Relaxed structures: amorphous Sn67In24Zn9 oxide

A learned potential made each cell by melting and quenching, and DFT then relaxed it at 0 K.

A cell of the glass, with its volume free (In8O63Sn24Zn3), relaxed in r2SCAN+rVV10:
98
Lattice="10.6604 0 0 0 10.6604 0 0 0 10.6604" pbc="T T T"
O 6.426 9.334 0.156
O 0.633 1.235 0.28
O 1.831 9.727 0.314
O 0.28 7.931 0.541
Sn 7.583 0.341 0.606
O 6.263 1.907 0.563
O 3.38 2.006 0.626
O 1.591 4.179 0.684
O 4.658 4.603 0.763
Sn 7.55 7.775 0.946
O 8.779 9.447 0.909
Sn 10.578 2.91 0.996
O 3.859 7.692 1.031
Sn 10.301 6.116 1.291
In 10.599 10.228 1.353
Sn 4.72 0.771 1.524
O 9.101 1.438 1.589
In 6.495 3.605 1.745
Sn 2.085 8.293 1.735
O 9.549 4.349 1.832
Sn 3.103 3.605 1.854
O 6.885 5.58 2.006
O 1.302 6.442 2.365
O 6.431 0.151 2.473
In 4.85 6.482 2.541
O 9.011 7.149 2.539
O 3.454 10.317 2.552
O 1.478 2.588 2.732
O 6.466 7.969 2.724
O 4.694 2.488 2.834
O 0.824 9.308 2.983
O 3.43 5.054 3.207
Zn 8.503 1.239 3.456
O 3.109 7.853 3.55
O 8.699 10.014 3.729
O 7.195 2.85 3.793
Sn 7.672 6.32 3.819
Sn 6.822 9.495 4.125
Sn 2.075 6.184 4.257
O 5.848 5.743 4.387
Zn 10.109 8.838 4.429
Sn 3.117 9.808 4.408
O 9.749 2.273 4.548
Sn 1.063 2.434 4.653
Sn 5.424 2.188 4.778
O 1.455 0.384 4.937
O 1.025 4.534 4.908
O 8.776 5.171 5.058
O 0.434 7.159 5.104
O 5.054 9.09 5.078
O 7.768 7.858 5.173
O 6.594 0.615 5.282
O 3.973 0.76 5.519
Sn 8.377 3.245 5.614
O 3.962 3.35 5.558
O 3.39 6.374 5.863
O 2.467 8.964 6.109
In 5.02 5.087 6.172
Sn 10.495 5.629 6.267
O 9.958 9.686 6.289
O 6.52 3.369 6.379
O 1.259 2.325 6.614
Sn 5.172 10.28 6.802
Sn 1.128 10.252 6.915
O 8.581 1.774 7.149
O 9.71 3.957 7.106
In 7.537 7.532 7.286
O 6.975 9.557 7.262
In 3.314 2.354 7.353
Sn 2.777 7.429 7.46
O 1.414 5.823 7.552
O 6.03 6.158 7.663
O 9.288 6.429 7.745
Sn 8.734 10.454 7.767
O 5.163 1.332 7.884
O 4.4 8.759 8.038
O 2.646 0.37 8.067
Sn 10.578 2.468 8.175
O 4.082 4.171 8.329
O 1.205 8.504 8.266
O 10.612 0.472 8.396
In 6.835 2.379 8.467
O 8.819 8.734 8.806
O 1.814 2.735 9.008
O 3.498 6.606 9.235
Sn 10.366 7.569 9.245
Zn 8.818 4.954 9.313
O 7.881 0.781 9.356
In 2.107 4.84 9.355
O 6.976 4.159 9.516
Sn 5.3 5.325 9.475
O 9.683 3.225 9.795
O 0.249 5.716 9.906
Sn 2.378 0.748 10.037
Sn 4.704 8.543 10.055
O 6.036 6.985 10.309
O 4.249 10.5 10.388
O 8.733 6.581 10.529

A cell of the glass, with its volume free (In10O66Sn24Zn3), relaxed in r2SCAN+rVV10:
103
Lattice="10.9252 0 0 0 10.9252 0 0 0 10.9252" pbc="T T T"
Sn 7.807 9.124 0.081
Sn 0.518 3.527 0.274
In 5.776 3.849 0.348
In 8.45 1.401 0.432
O 6.356 7.544 0.432
O 4.392 5.579 0.547
O 9.079 7.653 0.817
O 3.546 8.162 1.078
O 0.874 9.602 1.123
O 9.046 10.434 1.077
O 3.719 10.885 1.112
O 1.503 1.86 1.159
O 4.368 2.54 1.315
O 1.806 4.586 1.437
Sn 2.588 6.427 1.365
O 9.979 4.844 1.493
Sn 8.202 5.936 1.459
O 6.661 9.656 1.769
O 6.978 4.406 2.009
Zn 10.458 8.504 1.991
Sn 5.229 8.312 2.1
O 6.731 1.308 2.352
O 9.154 2.121 2.359
In 1.832 10.828 2.421
Sn 4.865 0.692 2.647
In 2.656 3.127 2.679
O 0.735 6.949 2.667
In 8.204 10.574 3.078
Sn 7.493 2.984 3.328
O 3.243 6.405 3.298
Sn 10.483 5.311 3.386
O 8.765 6.577 3.381
O 5.973 7.01 3.438
O 3.125 1.248 3.48
O 4.644 9.717 3.521
O 0.704 3.513 3.623
O 9.842 9.382 3.65
O 0.446 0.753 3.953
O 1.87 9.3 3.999
O 5.783 3.52 4.174
O 9.033 4.012 4.235
Sn 10.15 2.277 4.257
Sn 1.76 7.331 4.491
O 8.348 1.326 4.638
O 3.287 3.846 4.58
O 7.236 9.408 4.612
In 4.729 5.644 4.679
O 5.396 0.916 4.837
Sn 7.48 7.347 4.838
O 0.601 5.739 5.046
Sn 0.268 10.023 5.034
Sn 5.445 9.936 5.45
Sn 4.753 2.644 5.62
O 6.745 5.612 5.583
In 1.487 3.91 5.706
O 3.206 6.906 5.832
O 0.408 8.241 5.932
O 10.672 2.798 6.218
O 5.572 8.085 6.239
Zn 8.038 0.648 6.366
O 9.661 10.328 6.504
O 4.681 4.478 6.628
O 8.371 7.691 6.576
O 1.23 0.016 6.719
O 3.809 9.948 6.742
O 3.162 2.255 6.822
O 6.366 2.516 7.116
O 6.562 10.627 7.224
Sn 6.583 4.619 7.405
Sn 3.784 7.941 7.444
Sn 9.966 8.456 7.436
O 1.715 4.702 7.565
Sn 2.907 0.496 7.727
O 8.562 4.496 7.917
Zn 6.771 8.532 7.872
Sn 10.654 0.429 8.04
O 8.865 1.486 8.062
Sn 10.065 3.254 8.325
O 6.605 6.422 8.348
O 10.454 6.775 8.31
O 1.956 8.176 8.307
In 3.508 3.939 8.392
O 0.731 2.019 8.555
O 3.533 6.17 8.738
Sn 6.477 1.172 8.757
Sn 1.376 6.209 8.832
O 4.442 1.27 9.05
O 4.987 8.405 8.995
O 10.664 9.635 8.996
O 8.297 8.373 9.13
O 5.405 4.33 9.221
In 8.652 6.241 9.183
O 2.244 0.042 9.566
O 0.058 4.708 9.602
Sn 5.245 6.554 9.898
O 7.251 10.785 10.03
O 2.522 3.217 10.074
In 1.539 9.085 10.215
O 6.932 2.391 10.308
O 9.879 2.558 10.394
O 7.587 5.298 10.624
O 1.431 6.961 10.702
Sn 3.181 1.47 10.799

A cell of the glass, with its volume free (In8O63Sn24Zn3), relaxed in r2SCAN+rVV10:
98
Lattice="10.9276 0 0 0 10.9276 0 0 0 10.9276" pbc="T T T"
In 6.665 9.02 0.058
Sn 9.601 4.423 0.172
O 0.21 10.498 0.191
O 5.977 0.009 0.335
In 4.275 1.269 0.416
O 0.345 7.566 0.355
O 2.939 8.339 0.392
Sn 2.087 3.762 0.708
O 3.139 5.445 0.889
Sn 10.447 1.212 1.078
O 8.468 8.663 1.089
O 9.49 5.881 1.513
O 5.185 7.666 1.469
O 9.528 3.037 1.634
In 7.303 1.01 1.675
O 3.141 2.343 1.827
O 6.823 5.28 2.293
In 0.417 6.777 2.268
Sn 3.373 8.603 2.308
O 3.199 10.555 2.25
O 9.142 0.305 2.353
O 1.15 4.525 2.452
O 5.947 2.152 2.6
O 0.597 1.601 2.817
O 6.773 10.093 2.908
Sn 8.708 9.313 2.97
O 2.336 7.053 3.09
Sn 8.556 5.73 3.246
Sn 5.764 6.8 3.231
O 10.66 8.653 3.196
O 4.541 5.064 3.286
Sn 2.482 1.171 3.422
O 7.703 7.557 3.514
Sn 6.234 3.774 3.606
Sn 2.627 4.962 3.701
In 10.285 2.956 3.864
O 8.293 3.899 4.046
O 10.353 5.957 3.997
O 4.688 8.435 3.958
O 4.205 0.699 4.531
O 2.711 2.976 4.488
Sn 5.621 10.219 4.484
O 9.079 10.025 4.752
O 1.469 10.855 4.842
O 6.331 5.81 4.947
Sn 0.049 9.298 5.172
O 6.745 0.832 5.361
O 5.38 3.338 5.398
O 0.537 3.992 5.396
O 9.716 1.849 5.511
O 2.938 5.47 5.632
O 1.81 8.376 5.695
In 10.478 5.752 6.042
O 9.905 7.741 6.09
Sn 8.587 0.392 6.224
Sn 5.101 1.57 6.331
Sn 5.002 5.173 6.305
O 4.886 10.023 6.41
In 2.734 10.346 6.427
Sn 2.142 3.285 6.465
O 3.159 1.474 6.898
O 4.557 7.025 7.004
O 7.496 9.7 6.984
O 10.252 10.234 6.967
O 9.167 4.592 7.101
Zn 9.998 2.819 7.21
Sn 2.547 7.223 7.193
O 3.742 4.067 7.539
O 0.937 6.025 7.558
In 5.846 8.545 7.685
Sn 9.085 8.642 7.702
O 6.292 4.495 7.75
O 7.574 7.193 7.818
O 8.574 1.545 7.899
O 0.893 2.674 7.886
O 2.737 9.08 8.051
O 5.708 1.883 8.213
Sn 7.95 5.347 8.453
O 10.739 8.292 8.891
Sn 4.919 3.737 9.222
O 2.632 6.656 9.227
Zn 1.814 1.759 9.301
Sn 7.407 1.841 9.455
Sn 0.587 6.498 9.536
O 8.341 9.304 9.536
O 8.239 3.732 9.75
O 9.422 6.006 9.7
O 5.245 8.33 9.673
O 3.047 0.444 9.915
Zn 2.749 9.56 9.895
O 5.473 5.502 9.977
O 3.24 3.089 10.088
O 5.909 2.6 10.625
O 0.602 4.794 10.588
Sn 4.107 6.754 10.66
Sn 9.983 9.006 10.684
O 8.568 1.104 10.87
O 0.773 2.318 10.925

A cell of the glass, with its volume free (In10O66Sn24Zn3), relaxed in r2SCAN+rVV10:
103
Lattice="10.8876 0 0 0 10.8876 0 0 0 10.8876" pbc="T T T"
Sn 5.418 0.687 0.082
O 3.632 1.642 0.053
Sn 4.241 3.658 0.217
O 10.706 5.711 0.186
Sn 2.594 9.092 0.225
O 5.373 5.365 0.349
O 2.575 4.784 0.35
O 6.226 7.765 0.509
O 1.072 2.406 0.625
O 0.629 8.603 0.631
Sn 7.38 6.13 0.848
O 7.116 10.319 0.977
In 0.1 10.81 1.146
In 8.353 2.861 1.163
Sn 0.879 4.412 1.342
O 2.099 10.655 1.339
O 8.748 7.552 1.379
Sn 5.498 9.12 1.888
O 9.575 1.355 1.999
O 3.605 8.449 2.035
O 4.866 0.394 2.085
In 2.627 1.554 2.123
Sn 10.637 7.575 2.108
O 4.184 3.116 2.174
O 9.913 4.009 2.37
O 1.286 6.222 2.354
O 7.132 1.823 2.561
O 9.805 9.621 2.622
O 7.297 5.145 2.654
Sn 8.171 0.022 2.794
O 1.447 3.392 3.098
O 3.946 5.755 3.275
O 0.828 0.743 3.377
Sn 2.716 7.336 3.438
Sn 5.363 1.95 3.521
O 6.018 7.563 3.486
O 1.064 8.511 3.582
O 6.547 9.962 3.564
Sn 10.55 2.368 3.672
O 9.901 6.696 3.837
O 3.443 1.611 4.149
Sn 8.912 4.98 4.071
Sn 5.802 5.637 4.13
In 3.091 4.093 4.189
Sn 0.06 10.076 4.421
O 8.795 3.016 4.463
O 5.262 3.745 4.524
O 9.14 0.309 4.605
O 3.842 8.357 4.971
Sn 5.867 8.823 5.095
O 2.036 6.302 5.16
O 6.167 1.28 5.271
O 7.436 5.456 5.336
O 10.072 8.662 5.538
Zn 8.037 1.652 5.633
O 0.303 2.278 5.586
O 10.307 4.92 5.652
In 2.213 1.57 5.837
Sn 0.064 6.796 5.752
O 1.493 10.456 5.842
O 4.997 6.11 6.076
O 7.406 8.08 6.142
O 2.847 3.607 6.178
Sn 3.278 7.224 6.637
O 5.637 10.001 6.65
Sn 5.28 0.993 7.111
O 1.278 7.719 7.146
In 10.36 3.379 7.172
Sn 8.943 8.886 7.179
In 7.132 6.257 7.296
O 8.719 1.845 7.396
In 4.422 4.22 7.368
O 3.306 1.024 7.522
O 9.495 6.97 7.512
O 6.002 2.784 7.576
Sn 1.611 9.683 7.702
O 3.463 8.888 7.78
O 10.481 10.066 7.826
O 8.61 4.503 8.108
O 3.482 5.97 8.224
O 0.428 4.886 8.427
O 0.303 1.848 8.525
O 5.919 7.678 8.508
Zn 5.209 9.432 8.585
O 8.021 9.895 8.614
O 6.029 5.051 8.688
Sn 9.497 0.687 8.871
O 5.724 0.385 9.007
Sn 7.235 3.364 9.109
O 3.419 3.504 9.157
Sn 9.738 5.737 9.325
Zn 2.069 5.178 9.368
In 2.114 1.742 9.517
O 1.879 10.383 9.559
Sn 4.837 6.675 9.791
O 8.202 6.933 9.803
O 8.476 2.041 10.036
O 3.062 7.365 10.307
O 9.662 10.486 10.547
In 8.219 8.933 10.583
O 6.072 2.664 10.775
O 8.135 4.509 10.801
O 4.608 9.693 10.833
